Relaxed point defects in Sr7Nb6O21 (R-3)

Each is one defect in a periodic cell, named by the atoms that it adds and removes. Nearby atoms may have rearranged, and its site needn't be the most stable one. Unless it was free, the lattice is the bulk crystal's, which may come from another functional.

One interstitial Si atom (Nb18O63SiSr21), relaxed in r2SCAN with the lattice free:
103
Lattice="-8.5179 -4.9236 -0.0024 0.0068 -9.8589 0.006 0.0123 -3.296 16.3039" pbc="T T T"
Sr -5.711 -9.838 0.011
Sr -2.847 -4.92 0.013
O -4.192 -2.583 0.017
O -2.842 -9.921 0.127
O -5.687 -5.017 0.165
O -0.03 -5.035 0.202
Nb -5.663 -13.134 1.17
Nb -2.834 -8.211 1.21
Nb -0.009 -3.276 1.177
O -5.799 -11.353 2.138
O -0.007 -1.482 2.125
Sr -2.85 -11.489 2.237
O -2.868 -6.432 2.195
O -7.076 -13.889 2.399
O -4.274 -9.005 2.375
O -1.394 -8.913 2.427
O -7.087 -8.847 2.435
Sr -5.691 -6.587 2.428
O -1.444 -3.978 2.45
Sr -0.031 -6.587 2.453
O -4.236 -3.939 2.462
Nb -8.49 -14.788 3.498
Nb -5.735 -9.839 3.503
Nb -2.85 -4.944 3.544
O -4.382 -11.056 4.429
O -1.518 -10.791 4.429
O -7.27 -10.677 4.506
O -7.136 -6.021 4.536
O -4.368 -5.82 4.509
O -1.477 -5.969 4.566
O -8.378 -13.294 4.761
Sr -5.769 -13.246 4.797
O -5.496 -8.399 4.785
Sr -8.499 -8.249 4.946
Sr -2.833 -8.099 4.898
O -2.792 -3.464 4.933
Nb -2.903 -11.439 5.596
Nb -8.477 -11.496 6.037
Nb -5.671 -6.594 6.023
O -3.147 -9.875 6.649
O -5.879 -4.891 6.805
O -6.874 -12.049 6.853
O -6.973 -7.595 6.914
O -1.271 -7.598 6.904
O -4.108 -7.137 6.908
O -0.258 -4.925 6.871
O -1.295 -11.974 7.015
O -3.796 -12.303 7.325
Sr -8.415 -14.73 7.381
Sr -5.621 -9.864 7.439
Sr -2.813 -5.051 7.408
Si -2.446 -11.853 8.177
Sr -2.823 -8.193 8.831
Sr -5.765 -13.135 8.929
Sr -8.259 -8.304 8.973
O -1.938 -10.556 9.074
O -2.335 -13.045 9.302
O -8.337 -13.219 9.43
O -7.24 -10.516 9.435
O -5.401 -8.21 9.428
O -7.247 -15.852 9.503
O -1.59 -6.051 9.494
O -4.423 -5.41 9.484
O -4.454 -11.124 9.664
Nb -5.65 -6.559 10.309
Nb -0.009 -6.645 10.31
Nb -2.932 -11.495 10.746
Sr -5.77 -9.85 11.427
Sr -2.786 -5.012 11.422
Sr -8.417 -14.775 11.494
O -6.944 -12.235 11.631
O -1.253 -12.132 11.629
O -6.923 -7.598 11.727
O -4.12 -7.246 11.666
O -5.86 -14.889 11.839
O -2.97 -9.9 11.804
O -1.207 -7.589 11.8
O -0.133 -4.98 11.757
O -4.003 -12.619 11.895
Nb -8.49 -8.196 12.798
Nb -2.818 -8.156 12.84
Nb -5.691 -13.167 12.858
O -8.415 -16.357 13.89
Sr -8.496 -11.465 13.872
O -5.577 -11.443 13.9
Sr -5.672 -6.589 13.872
O -2.741 -6.487 13.914
O -4.307 -8.858 14.041
O -1.484 -3.907 13.994
O -7.202 -13.748 14.05
Sr -2.826 -11.485 14.074
O -1.54 -9.051 14.145
O -7.188 -9.045 14.097
O -4.41 -14.008 14.163
Nb -2.828 -4.92 15.145
Nb -5.662 -9.866 15.157
Nb 0.007 -9.87 15.184
O -7.029 -15.689 16.202
O -4.197 -10.728 16.236
O -1.36 -5.801 16.231
Sr -8.486 -18.064 16.291
O -7.045 -10.828 16.262
O -1.357 -10.817 16.292
